Relaxed point defects in CaMgO2 (Pmmn)

Each is one defect in a periodic cell, named by the atoms that it adds and removes. Nearby atoms may have rearranged, and its site needn't be the most stable one. Unless it was free, the lattice is the bulk crystal's, which may come from another functional.

F in place of one O atom (Ca20FMg20O39, charge -1), loosely relaxed in r2SCAN:
80
Lattice="-6.2961 4.5984 6.3978 -6.2961 4.5984 -6.3978 -9.4442 -4.5984 0" pbc="T T T"
Ca -14.936 1.25 -5.506
Ca -11.844 1.243 -5.522
O -8.513 3.468 -5.435
Mg -13.398 -1.112 -3.949
Mg -13.268 3.464 -3.935
Mg -10.146 3.475 -3.94
Mg -7.061 3.468 -3.95
O -13.382 0.992 -3.771
O -10.224 1.103 -3.824
O -16.545 1.209 -3.821
O -10.23 5.77 -3.81
O -11.86 -1.206 -2.602
O -8.666 -1.148 -2.552
O -5.546 3.409 -2.553
O -14.964 3.455 -2.576
Mg -8.647 1.124 -2.457
Mg -14.958 1.165 -2.451
Mg -11.816 1.157 -2.463
Mg -5.51 1.161 -2.47
O -11.781 3.431 -2.546
O -18.142 3.465 -2.511
O -8.649 3.464 -2.548
Mg -8.67 5.746 -2.433
Mg -11.795 5.8 -2.437
O -10.228 -3.426 -0.958
Ca -10.358 -1.159 -1.032
O -10.24 1.129 -0.962
O -7.097 1.149 -0.987
O -3.938 1.156 -0.981
O -16.509 5.747 -0.974
Ca -13.44 -1.165 -0.86
Ca -7.018 -1.146 -0.907
O -16.528 1.152 -0.943
O -13.384 1.155 -0.935
Ca -13.382 3.455 -0.865
O -10.238 5.75 -0.936
O -13.376 5.758 -0.928
Ca -10.225 3.426 -0.848
Ca -7.1 3.428 -0.849
Ca -19.676 3.48 -0.831
Ca -16.534 3.468 -0.834
F -9.421 -1.138 0.893
O -5.077 -1.147 0.915
Ca -14.949 1.148 0.865
Ca -11.797 1.131 0.86
Ca -8.63 1.068 0.891
Ca -5.549 1.07 0.873
Ca -2.382 1.166 0.855
O -11.809 3.448 0.93
O -8.67 3.426 0.933
O -5.562 3.44 0.945
O -18.087 3.467 0.926
O -14.952 3.46 0.935
Ca -14.977 5.778 0.863
Ca -11.817 5.762 0.86
Ca -8.66 5.75 0.859
O -11.987 -1.147 0.958
O -11.773 8.086 0.951
Mg -13.427 -1.172 2.449
Mg -13.375 3.448 2.444
Mg -16.542 3.465 2.405
Mg -10.217 3.45 2.434
O -16.525 1.177 2.535
O -13.381 1.19 2.542
Mg -7.077 3.424 2.458
O -13.382 5.718 2.537
O -10.243 5.726 2.523
Mg -10.379 -1.157 2.562
O -10.238 1.128 2.564
O -7.067 1.32 2.636
O -11.77 3.442 3.821
O -8.628 3.51 3.823
Mg -14.947 1.153 3.937
Mg -11.814 1.175 3.946
Mg -8.648 1.151 3.941
O -5.49 3.505 3.861
Mg -8.675 5.734 3.907
O -13.378 1.162 5.42
Ca -10.158 3.458 5.494
Ca -7.054 3.483 5.543

F in place of one O atom (Ca20FMg20O39, atomic moments summing to 0.5 μB), loosely relaxed in r2SCAN:
80
Lattice="-6.2961 4.5984 6.3978 -6.2961 4.5984 -6.3978 -9.4442 -4.5984 0" pbc="T T T"
Ca -11.798 1.13 -5.532
Ca -14.947 1.155 -5.5
O -8.645 3.455 -5.435
Mg -13.301 3.476 -4.011
Mg -13.373 -1.191 -3.929
Mg -10.224 3.442 -3.932
Mg -7.087 3.415 -3.921
O -16.51 1.2 -3.807
O -13.39 1.202 -3.813
O -10.242 1.161 -3.834
O -7.081 1.169 -3.83
O -10.227 5.746 -3.837
F -14.949 3.845 -2.7
O -11.799 -1.176 -2.552
O -18.073 3.452 -2.56
O -11.836 3.458 -2.565
O -8.658 -1.151 -2.527
O -8.668 3.432 -2.549
O -5.508 3.461 -2.523
Mg -14.953 0.979 -2.387
Mg -11.803 1.148 -2.443
Mg -5.514 1.134 -2.443
Mg -8.662 1.155 -2.449
Mg -8.664 5.742 -2.436
Mg -11.813 5.758 -2.448
O -13.409 5.758 -0.954
O -10.224 -3.442 -0.929
Ca -7.088 -1.155 -0.857
Ca -10.23 -1.143 -0.861
O -16.637 1.072 -0.923
O -13.275 1.073 -0.932
O -7.074 1.135 -0.933
O -3.922 1.137 -0.935
O -10.206 1.156 -0.941
Ca -19.652 3.449 -0.856
Ca -13.404 3.421 -0.853
Ca -10.258 3.456 -0.86
O -16.509 5.752 -0.948
O -10.263 5.754 -0.943
Ca -13.357 -1.177 -0.834
Ca -16.508 3.414 -0.847
Ca -7.114 3.422 -0.832
Ca -14.955 1.182 0.809
O -5.502 -1.149 0.944
Ca -2.35 1.144 0.883
Ca -11.802 1.162 0.868
Ca -8.66 1.16 0.871
Ca -5.495 1.165 0.866
O -5.506 3.457 0.946
Ca -14.957 5.75 0.873
Ca -11.821 5.742 0.857
Ca -8.673 5.737 0.874
O -11.796 -1.154 0.96
O -8.656 -1.141 0.991
O -18.101 3.437 0.973
O -11.824 3.45 0.965
O -8.68 3.445 0.969
O -14.957 3.483 1.015
O -11.798 8.048 0.971
Mg -10.302 -1.119 2.397
Mg -13.39 -1.125 2.462
O -7.066 1.182 2.54
Mg -16.519 3.44 2.468
Mg -13.39 3.45 2.47
Mg -10.247 3.466 2.46
Mg -7.065 3.487 2.454
O -16.525 1.139 2.554
O -13.377 1.148 2.556
O -10.236 1.175 2.553
O -10.247 5.742 2.568
Mg -14.948 1.149 3.937
Mg -11.797 1.154 3.949
Mg -8.651 1.322 3.932
O -11.808 3.455 3.861
O -8.651 3.453 3.858
O -5.5 3.461 3.858
Mg -8.65 5.753 3.949
O -13.377 1.149 5.466
Ca -10.234 3.454 5.554
Ca -7.058 3.463 5.554

F in place of one O atom (Ca40FMg40O79, charge +1), relaxed in r2SCAN:
160
Lattice="6.2961 9.1968 -6.3978 6.2961 -9.1968 -6.3978 -3.1481 0 -12.7956" pbc="T T T"
Mg 8.645 -1.196 -23.142
O 8.672 1.199 -23.027
Mg 7.08 -3.458 -21.653
O 7.085 -1.143 -21.746
Mg 7.085 1.147 -21.655
O 7.107 3.447 -21.741
O 8.685 1.159 -20.16
Ca 5.506 -5.749 -20.062
O 5.51 -3.451 -20.139
Ca 5.505 -1.15 -20.058
O 5.521 1.151 -20.142
Ca 5.502 3.448 -20.06
O 5.521 5.745 -20.142
Ca 8.644 -1.159 -20.043
Ca 3.935 -8.051 -18.329
Ca 3.935 -3.448 -18.329
Ca 7.081 -3.443 -18.333
Ca 7.089 1.147 -18.334
Ca 10.232 1.143 -18.328
Ca 3.935 1.155 -18.34
O 7.09 3.447 -18.255
Ca 3.936 5.741 -18.339
O 3.934 -5.749 -18.186
O 10.226 -1.152 -18.247
O 3.934 -1.147 -18.233
O 7.075 -1.148 -18.24
O 3.936 3.448 -18.245
O 3.934 8.042 -18.234
Mg 2.276 -5.749 -16.81
Mg 5.592 -5.748 -16.807
Mg 8.659 -1.155 -16.731
Mg 2.349 -1.103 -16.744
Mg 5.519 -1.106 -16.741
Mg 2.359 3.448 -16.737
Mg 5.505 3.448 -16.734
Mg 8.659 3.448 -16.729
O 2.377 -3.504 -16.629
O 5.496 -3.505 -16.628
O 8.653 -3.457 -16.644
O 2.362 1.141 -16.646
O 5.513 1.141 -16.648
O 8.657 1.151 -16.645
O 2.362 5.753 -16.646
O 5.513 5.753 -16.647
O 7.082 3.447 -15.353
Mg 3.936 -8.228 -15.256
F 3.933 -5.756 -15.343
Mg 0.789 -3.449 -15.257
Mg 7.081 -3.448 -15.254
Mg 3.936 -3.267 -15.255
O 0.79 -1.159 -15.348
O 3.934 -1.163 -15.346
O 7.077 -1.16 -15.347
O 10.229 -1.151 -15.345
Mg 10.232 1.145 -15.254
Mg 0.784 1.157 -15.255
Mg 3.936 1.162 -15.253
Mg 7.087 1.157 -15.251
O 0.784 3.447 -15.346
O 3.933 3.447 -15.349
Mg 3.936 5.734 -15.253
O 3.933 8.059 -15.345
O 2.389 -3.46 -13.763
O 5.486 -3.458 -13.761
O 8.649 -3.452 -13.745
Ca -0.791 -1.151 -13.66
Ca 8.658 -1.153 -13.658
O -0.786 1.15 -13.742
O 2.362 1.147 -13.746
O 5.511 1.148 -13.748
O 8.662 1.147 -13.744
Ca 2.362 3.448 -13.658
Ca 5.51 3.448 -13.656
Ca 8.655 3.448 -13.66
O 2.361 5.749 -13.746
O 5.511 5.748 -13.748
Ca 2.325 -5.749 -13.609
Ca 5.544 -5.749 -13.607
Ca 2.348 -1.141 -13.645
Ca 5.519 -1.14 -13.643
O 3.932 -5.75 -11.872
O 7.07 -5.75 -11.857
Ca 0.793 -3.449 -11.936
Ca 3.936 -3.445 -11.93
Ca 7.084 -3.444 -11.93
Ca 0.785 1.141 -11.935
Ca 7.087 1.15 -11.932
Ca 10.232 1.139 -11.938
Ca 3.936 1.15 -11.932
O 0.791 3.448 -11.855
Ca 3.937 5.744 -11.932
Ca 7.087 5.745 -11.932
O 0.78 -1.154 -11.843
O 3.93 -1.15 -11.849
O 7.079 -1.152 -11.847
O 10.233 -1.155 -11.842
O 3.933 3.447 -11.844
O 7.08 3.447 -11.846
Mg 5.51 -5.749 -10.332
Mg -0.778 -1.191 -10.343
Mg 2.363 -1.146 -10.333
Mg 5.508 -1.142 -10.333
Mg 8.656 -1.149 -10.337
Mg 2.372 3.447 -10.337
Mg 5.509 3.448 -10.335
Mg 8.646 3.447 -10.338
Mg 5.508 8.037 -10.333
O 5.509 -8.045 -10.247
O 2.361 -3.453 -10.247
O 5.509 -3.454 -10.247
O 8.658 -3.451 -10.247
O 5.511 1.147 -10.246
O -0.8 1.198 -10.231
O 2.357 1.155 -10.246
O 8.663 1.156 -10.246
O 5.511 5.747 -10.246
O 3.936 -5.75 -8.953
O 7.082 -5.75 -8.948
Mg 0.79 -3.458 -8.854
Mg 3.936 -3.448 -8.856
Mg 7.083 -3.447 -8.857
O 3.933 -1.151 -8.947
O 7.083 -1.151 -8.947
O 0.781 -1.143 -8.949
Mg 0.785 1.148 -8.856
Mg 3.936 1.148 -8.859
Mg 7.084 1.147 -8.858
O 0.759 3.446 -8.945
O 3.93 3.448 -8.947
O 7.085 3.447 -8.947
Mg 3.936 5.747 -8.859
Mg 7.084 5.747 -8.858
O -0.81 1.157 -7.363
O 5.515 -8.047 -7.342
Ca 5.507 -5.749 -7.267
O 5.515 -3.452 -7.342
O 2.366 -3.448 -7.346
Ca 2.362 -1.148 -7.26
Ca 5.509 -1.15 -7.261
O 5.511 1.149 -7.346
O 2.354 1.151 -7.347
Ca 2.364 3.448 -7.263
Ca 5.507 3.448 -7.264
O 5.511 5.746 -7.346
Ca 5.509 8.045 -7.261
Ca -0.777 -1.161 -7.245
O 3.926 -5.749 -5.459
Ca 3.936 -3.44 -5.54
Ca 0.788 1.142 -5.533
Ca 3.931 1.153 -5.543
Ca 3.931 5.743 -5.543
O 0.783 -1.15 -5.449
O 3.937 -1.147 -5.444
O 3.929 3.447 -5.449
Mg 2.36 -1.153 -3.939
Mg 2.362 3.447 -3.94
O 2.367 -3.458 -3.848
O 2.362 1.149 -3.85
O 0.787 -1.152 -2.549
Mg 0.787 1.145 -2.46

F in place of one O atom (Ca20FMg20O39, charge +1), relaxed in HSE06:
80
Lattice="-6.2961 4.5984 6.3978 -6.2961 4.5984 -6.3978 -9.4442 -4.5984 0" pbc="T T T"
Ca -11.802 1.144 -5.535
Ca -14.946 1.153 -5.531
O -8.643 3.448 -5.454
Mg -13.368 -1.183 -3.951
Mg -13.287 3.454 -4.015
Mg -7.088 3.412 -3.947
Mg -10.211 3.451 -3.942
O -16.506 1.199 -3.837
O -13.386 1.192 -3.841
O -10.231 1.152 -3.848
O -11.807 -1.148 -2.556
O -8.653 -1.149 -2.558
O -18.08 3.447 -2.553
O -11.817 3.448 -2.554
O -8.648 3.456 -2.552
O -5.505 3.456 -2.553
Mg -14.948 0.972 -2.46
Mg -8.655 1.146 -2.46
Mg -5.508 1.143 -2.456
Mg -11.805 1.155 -2.459
F -14.946 3.435 -2.549
Mg -11.807 5.747 -2.462
Mg -8.647 5.752 -2.463
O -16.499 1.157 -0.959
O -13.396 1.16 -0.96
O -16.5 5.743 -0.96
O -13.398 5.746 -0.96
O -10.224 -3.443 -0.943
Ca -13.366 -1.154 -0.856
Ca -10.226 -1.145 -0.876
Ca -7.078 -1.149 -0.878
O -7.079 1.147 -0.945
O -10.23 1.151 -0.942
O -3.932 1.154 -0.947
Ca -7.091 3.439 -0.855
Ca -19.679 3.453 -0.875
Ca -10.22 3.451 -0.874
O -10.227 5.752 -0.949
Ca -16.562 3.451 -0.821
Ca -13.333 3.453 -0.821
O -11.812 -1.153 0.933
O -5.494 -1.153 0.931
Ca -14.944 1.145 0.865
Ca -8.655 1.144 0.869
Ca -2.356 1.14 0.866
Ca -11.797 1.151 0.866
Ca -5.506 1.155 0.867
O -18.093 3.443 0.935
O -14.949 3.449 0.921
O -5.516 3.447 0.941
O -11.804 3.451 0.935
Ca -8.655 5.74 0.856
Ca -14.953 5.751 0.866
Ca -11.8 5.757 0.857
O -11.797 8.05 0.948
O -8.651 -1.152 1
O -8.659 3.447 0.952
Mg -10.315 -1.149 2.382
Mg -10.234 3.497 2.449
Mg -7.07 3.494 2.449
Mg -13.391 -1.151 2.455
O -16.526 1.146 2.547
O -13.371 1.146 2.547
O -3.932 1.15 2.55
Mg -13.372 3.449 2.462
Mg -16.525 3.451 2.462
O -10.226 5.746 2.546
O -13.373 5.751 2.547
O -10.212 1.09 2.561
O -7.096 1.092 2.562
O -11.793 3.447 3.841
O -8.652 3.443 3.846
O -5.511 3.442 3.842
Mg -11.795 1.146 3.937
Mg -14.946 1.158 3.935
Mg -8.652 1.334 3.937
Mg -8.649 5.762 3.944
O -13.37 1.153 5.451
Ca -10.235 3.46 5.542
Ca -7.068 3.463 5.542

F in place of one O atom (Ca20FMg20O39, atomic moments summing to 0.4 μB), loosely relaxed in HSE06:
80
Lattice="-6.2961 4.5984 6.3978 -6.2961 4.5984 -6.3978 -9.4442 -4.5984 0" pbc="T T T"
Ca -14.942 1.14 -5.52
Ca -11.791 1.123 -5.545
O -8.648 3.444 -5.45
Mg -13.3 3.448 -4.015
Mg -13.365 -1.207 -3.943
Mg -10.223 3.437 -3.939
Mg -7.086 3.392 -3.936
O -16.513 1.189 -3.83
O -13.372 1.184 -3.841
O -10.234 1.154 -3.848
O -7.082 1.174 -3.846
O -10.221 5.739 -3.847
F -14.941 3.931 -2.731
O -11.792 -1.189 -2.56
O -8.663 3.43 -2.553
O -11.833 3.46 -2.564
O -8.653 -1.164 -2.54
Mg -11.797 1.128 -2.451
Mg -8.66 1.149 -2.457
Mg -5.51 1.111 -2.455
O -5.505 3.458 -2.538
Mg -11.807 5.755 -2.458
Mg -14.945 0.979 -2.417
Mg -8.658 5.715 -2.443
O -13.399 5.758 -0.958
O -10.268 5.751 -0.951
O -10.221 -3.448 -0.935
Ca -13.353 -1.179 -0.85
Ca -10.222 -1.151 -0.87
Ca -7.084 -1.16 -0.869
O -16.653 1.068 -0.91
O -13.249 1.069 -0.923
O -10.19 1.147 -0.947
O -7.066 1.129 -0.943
O -3.919 1.135 -0.942
Ca -19.65 3.445 -0.865
Ca -16.499 3.41 -0.859
Ca -13.406 3.418 -0.868
Ca -10.248 3.449 -0.864
O -16.514 5.753 -0.949
Ca -7.101 3.417 -0.841
Ca -14.948 1.168 0.802
Ca -11.82 5.733 0.845
O -11.784 -1.163 0.95
O -5.502 -1.154 0.935
Ca -8.65 1.15 0.871
Ca -2.35 1.135 0.873
Ca -11.794 1.155 0.855
Ca -5.49 1.161 0.859
O -18.091 3.431 0.947
O -11.832 3.447 0.938
O -5.491 3.456 0.933
Ca -14.954 5.739 0.853
Ca -8.67 5.729 0.864
O -8.647 -1.157 0.976
O -8.678 3.438 0.954
O -14.955 3.465 0.987
O -11.793 8.039 0.956
Mg -10.29 -1.155 2.391
Mg -10.249 3.449 2.444
Mg -7.055 3.476 2.442
Mg -13.376 -1.123 2.454
O -16.517 1.128 2.539
O -13.375 1.146 2.54
O -10.24 1.22 2.538
O -7.049 1.226 2.524
Mg -16.515 3.426 2.455
Mg -13.388 3.43 2.455
O -10.246 5.743 2.552
O -11.768 -1.124 3.839
Mg -14.943 1.14 3.929
Mg -11.79 1.144 3.94
Mg -8.646 1.336 3.922
O -11.808 3.462 3.851
O -8.648 3.457 3.857
O -5.49 3.468 3.852
Mg -8.646 5.739 3.939
O -13.369 1.147 5.456
Ca -10.233 3.452 5.547
Ca -7.059 3.46 5.549

F in place of one O atom (Ca20FMg20O39, charge -1), relaxed in HSE06:
80
Lattice="-6.2961 4.5984 6.3978 -6.2961 4.5984 -6.3978 -9.4442 -4.5984 0" pbc="T T T"
Ca -14.949 1.136 -5.451
Ca -11.791 1.109 -5.541
O -8.716 3.412 -5.465
Mg -13.363 -1.19 -3.939
O -16.611 0.854 -3.888
O -13.296 0.885 -3.89
Mg -10.253 3.409 -3.929
Mg -7.112 3.397 -3.93
Mg -13.39 3.451 -3.938
O -10.24 1.128 -3.839
O -7.1 1.156 -3.846
O -11.841 3.481 -2.56
F -14.909 4.23 -2.585
O -11.774 -1.242 -2.535
O -8.657 -1.165 -2.546
Mg -14.972 1.039 -2.501
Mg -11.823 1.068 -2.452
O -8.701 3.367 -2.527
O -5.509 3.382 -2.512
Mg -8.677 1.153 -2.449
Mg -5.522 1.152 -2.445
Mg -8.647 5.66 -2.45
Mg -11.809 5.799 -2.444
O -10.257 5.75 -0.951
O -10.216 -3.437 -0.913
Ca -7.097 -1.15 -0.854
O -16.657 1.058 -0.88
O -13.237 1.068 -0.874
O -10.204 1.143 -0.935
O -7.082 1.135 -0.921
O -3.938 1.145 -0.919
Ca -16.5 3.415 -0.905
Ca -13.402 3.427 -0.904
Ca -10.262 3.445 -0.861
Ca -19.648 3.453 -0.853
O -16.542 5.796 -0.93
O -13.365 5.81 -0.923
Ca -13.359 -1.174 -0.848
Ca -10.22 -1.154 -0.848
Ca -7.1 3.421 -0.846
Ca -14.944 1.149 0.82
Ca -2.37 1.125 0.886
Ca -11.79 1.156 0.879
Ca -8.653 1.184 0.895
Ca -5.505 1.165 0.888
O -18.048 3.404 0.917
O -14.949 3.445 0.942
O -11.837 3.458 0.935
O -5.479 3.464 0.943
Ca -14.964 5.734 0.85
Ca -11.821 5.743 0.856
Ca -8.672 5.733 0.871
O -11.79 8.016 0.934
O -11.759 -1.167 0.986
O -5.547 -1.154 0.974
O -8.651 -1.113 0.978
O -8.684 3.459 0.956
Mg -13.356 -1.126 2.471
Mg -10.216 -1.11 2.467
O -16.508 1.124 2.548
O -10.248 1.308 2.547
O -7.043 1.342 2.536
Mg -16.519 3.414 2.451
Mg -13.39 3.445 2.454
Mg -10.266 3.486 2.45
Mg -7.042 3.5 2.453
O -13.377 1.168 2.551
O -3.936 1.166 2.57
O -10.248 5.732 2.558
O -11.774 -1.078 3.849
Mg -14.937 1.145 3.948
Mg -8.648 1.489 3.947
O -11.827 3.486 3.862
O -8.656 3.529 3.886
O -5.482 3.5 3.869
Mg -11.794 1.178 3.951
Mg -8.649 5.747 3.952
O -13.383 1.159 5.47
Ca -10.27 3.478 5.569
Ca -7.054 3.493 5.581

One interstitial Cu atom (Ca20CuMg20O40, charge +1), loosely relaxed in r2SCAN:
81
Lattice="-6.2961 4.5984 6.3978 -6.2961 4.5984 -6.3978 -9.4442 -4.5984 0" pbc="T T T"
Ca -14.928 1.242 -5.628
Ca -11.856 1.16 -5.498
O -8.703 3.383 -5.483
Mg -7.417 2.94 -4.06
Mg -13.264 -1.397 -3.951
Mg -13.352 3.547 -3.954
Mg -10.283 3.462 -3.953
O -10.253 1.127 -3.86
O -16.499 1.431 -3.861
O -13.428 1.306 -3.795
Cu -15.434 -0.063 -3.483
O -11.8 -1.146 -2.56
O -5.4 3.069 -2.554
O -8.672 3.378 -2.594
O -8.668 -1.153 -2.548
Mg -5.48 1.039 -2.46
Mg -11.808 1.16 -2.454
O -11.794 3.503 -2.545
O -14.928 3.617 -2.491
Mg -11.775 5.769 -2.474
Mg -8.639 5.839 -2.475
Mg -8.715 1.027 -2.438
Mg -14.815 1.674 -2.255
O -10.239 1.142 -0.963
O -7.086 1.137 -0.979
O -16.472 1.212 -0.98
O -10.191 5.76 -0.96
O -10.217 -3.45 -0.948
Ca -13.359 -1.141 -0.862
Ca -10.246 -1.148 -0.855
Ca -7.074 -1.136 -0.865
O -3.88 1.129 -0.945
O -13.362 1.22 -0.933
Ca -10.191 3.445 -0.883
Ca -7.044 3.449 -0.933
Ca -19.692 3.462 -0.87
O -16.579 5.767 -0.95
O -13.364 5.787 -0.929
Ca -16.588 3.505 -0.835
Ca -13.297 3.537 -0.797
Ca -8.637 1.177 0.834
Ca -5.485 1.166 0.826
Ca -15.042 5.662 0.775
Ca -11.764 5.731 0.837
Ca -8.597 5.714 0.819
O -11.812 -1.138 0.933
O -8.646 -1.097 0.942
O -5.512 -1.137 0.947
Ca -14.935 1.144 0.869
Ca -2.339 1.138 0.86
Ca -11.797 1.165 0.857
O -14.969 3.423 0.927
O -11.761 3.456 0.941
O -8.608 3.451 0.903
O -5.497 3.456 0.917
O -18.128 3.433 0.956
O -11.825 8.042 0.98
Mg -13.365 -1.138 2.437
Mg -10.237 -1.054 2.44
Mg -10.206 3.442 2.438
Mg -7.061 3.424 2.435
O -16.511 1.155 2.548
O -10.222 1.165 2.541
O -7.053 1.171 2.534
O -3.906 1.152 2.538
Mg -16.529 3.415 2.462
Mg -13.382 3.444 2.451
O -13.434 5.611 2.487
O -10.173 5.677 2.513
O -13.375 1.183 2.551
O -11.817 -1.107 3.848
O -8.641 3.431 3.837
O -5.495 3.449 3.829
O -11.798 3.47 3.836
Mg -14.947 1.159 3.931
Mg -11.811 1.169 3.936
Mg -8.64 1.168 3.92
Mg -8.622 5.678 3.944
O -13.379 1.16 5.448
Ca -10.235 3.444 5.53
Ca -7.07 3.457 5.523

One interstitial Cu atom (Ca20CuMg20O40, charge +3), loosely relaxed in r2SCAN:
81
Lattice="-6.2961 4.5984 6.3978 -6.2961 4.5984 -6.3978 -9.4442 -4.5984 0" pbc="T T T"
Ca -14.909 1.247 -5.613
Ca -11.825 1.144 -5.518
O -8.776 3.362 -5.523
O -5.834 3.645 -4.914
Mg -7.551 2.887 -4.102
O -16.571 1.401 -3.988
Mg -10.316 3.471 -3.98
Mg -13.32 3.685 -3.983
Mg -13.284 -1.185 -3.866
O -10.214 1.124 -3.861
O -13.388 1.041 -3.798
Cu -15.731 0.004 -3.213
O -18.092 3.425 -2.563
O -11.805 3.459 -2.563
O -8.636 3.553 -2.622
Mg -8.73 5.786 -2.559
O -11.77 -1.173 -2.534
O -14.864 3.602 -2.522
Mg -11.79 5.839 -2.474
Mg -8.697 0.921 -2.441
Mg -11.697 1.143 -2.439
Mg -5.502 1.053 -2.448
O -5.446 3.203 -2.443
Mg -14.461 1.719 -2.316
O -16.177 0.956 -1.516
O -10.214 -3.452 -0.953
O -10.181 1.145 -0.972
O -7.098 1.111 -0.998
O -3.933 1.15 -0.974
O -16.569 5.7 -0.977
Ca -7.069 -1.163 -0.858
O -13.24 1.24 -0.896
Ca -16.535 3.426 -0.91
Ca -19.632 3.475 -0.932
Ca -10.193 3.458 -0.902
O -13.316 5.824 -0.901
O -10.159 5.783 -0.947
Ca -10.223 -1.16 -0.838
Ca -13.324 -1.114 -0.811
Ca -7.105 3.355 -0.815
Ca -13.253 3.578 -0.767
Ca -15.06 5.624 0.744
Ca -2.398 1.118 0.783
Ca -8.648 1.166 0.838
Ca -5.499 1.163 0.812
O -11.789 -1.148 0.948
O -5.536 -1.142 0.95
Ca -14.884 1.12 0.876
Ca -11.748 1.177 0.865
O -18.149 3.418 0.92
O -14.992 3.376 0.874
O -8.632 3.463 0.921
O -5.505 3.455 0.927
Ca -8.683 5.727 0.915
Ca -11.774 5.778 0.886
O -8.623 -1.108 0.974
O -11.744 3.5 0.955
Mg -13.365 -1.145 2.424
Mg -10.219 -1.049 2.424
Mg -10.22 3.431 2.45
Mg -7.067 3.45 2.445
O -16.515 1.148 2.519
O -13.36 1.157 2.539
O -10.208 1.157 2.548
O -7.058 1.196 2.539
O -3.951 1.171 2.51
Mg -16.522 3.374 2.45
Mg -13.371 3.425 2.458
O -13.448 5.6 2.496
O -10.221 5.773 2.542
O -14.955 3.407 3.837
O -11.808 3.447 3.827
O -8.655 3.443 3.835
Mg -14.948 1.157 3.928
Mg -11.796 1.173 3.926
Mg -8.644 1.179 3.917
O -5.498 3.453 3.855
Mg -8.649 5.754 3.951
O -13.382 1.139 5.451
Ca -10.268 3.424 5.509
Ca -7.128 3.481 5.501

One interstitial Cu atom (Ca20CuMg20O40, charge -1), loosely relaxed in r2SCAN:
81
Lattice="-6.2961 4.5984 6.3978 -6.2961 4.5984 -6.3978 -9.4442 -4.5984 0" pbc="T T T"
Ca -14.872 1.242 -5.593
Ca -11.838 1.146 -5.536
O -9.133 3.26 -5.478
Cu -6.234 4.045 -4.088
Mg -7.955 2.81 -4.024
Mg -13.173 -1.231 -3.938
Mg -13.4 3.526 -3.946
Mg -10.467 3.479 -3.933
O -10.264 1.063 -3.841
O -13.342 1.276 -3.81
O -16.412 1.6 -3.788
O -10.195 5.758 -3.842
O -11.739 -1.17 -2.534
O -8.682 -1.183 -2.525
Mg -5.483 1.171 -2.462
Mg -14.883 1.38 -2.453
O -8.921 3.229 -2.466
O -5.264 3.313 -2.492
O -11.863 3.548 -2.524
O -14.894 3.603 -2.513
Mg -8.588 5.846 -2.504
Mg -8.791 0.981 -2.375
Mg -11.81 1.121 -2.442
Mg -11.788 5.806 -2.441
Ca -7.071 3.455 -1.058
O -10.199 -3.458 -0.952
O -16.516 1.154 -0.997
O -13.371 1.185 -0.951
O -7.066 1.158 -0.976
Ca -19.572 3.483 -0.971
O -16.577 5.734 -1.018
O -10.199 5.777 -0.971
Ca -7.079 -1.126 -0.875
O -10.278 1.117 -0.913
O -3.881 1.12 -0.924
Ca -16.516 3.447 -0.911
O -13.372 5.803 -0.904
Ca -13.309 -1.175 -0.814
Ca -10.245 -1.186 -0.809
Ca -13.346 3.5 -0.827
Ca -10.287 3.49 -0.802
Ca -15.094 5.595 0.713
Ca -14.964 1.123 0.83
Ca -8.619 1.217 0.831
Ca -5.471 1.182 0.838
Ca -8.644 5.751 0.824
O -11.193 8.157 0.84
O -11.797 -1.136 0.948
O -8.64 -1.053 0.921
Ca -11.812 1.182 0.862
O -17.902 3.44 0.949
O -14.931 3.386 0.922
O -8.641 3.481 0.922
O -5.499 3.453 0.919
Ca -11.823 5.91 0.922
O -5.64 -1.119 0.962
Ca -2.239 1.021 0.957
O -11.811 3.511 0.961
Mg -13.352 -1.136 2.416
Mg -10.2 -1.031 2.426
Mg -13.391 3.469 2.439
Mg -10.228 3.492 2.438
O -16.515 1.12 2.546
O -13.387 1.158 2.518
O -10.211 1.212 2.513
O -7.06 1.225 2.545
Mg -16.495 3.405 2.457
Mg -7.065 3.459 2.454
O -13.542 5.557 2.544
O -10.193 5.711 2.549
O -11.771 -1.044 3.789
O -11.823 3.471 3.807
O -5.491 3.457 3.843
Mg -14.94 1.155 3.927
Mg -11.806 1.175 3.905
Mg -8.635 1.206 3.922
O -8.634 3.457 3.869
Mg -8.622 5.693 3.97
O -13.342 1.203 5.385
Ca -10.29 3.441 5.479
Ca -7.033 3.477 5.633
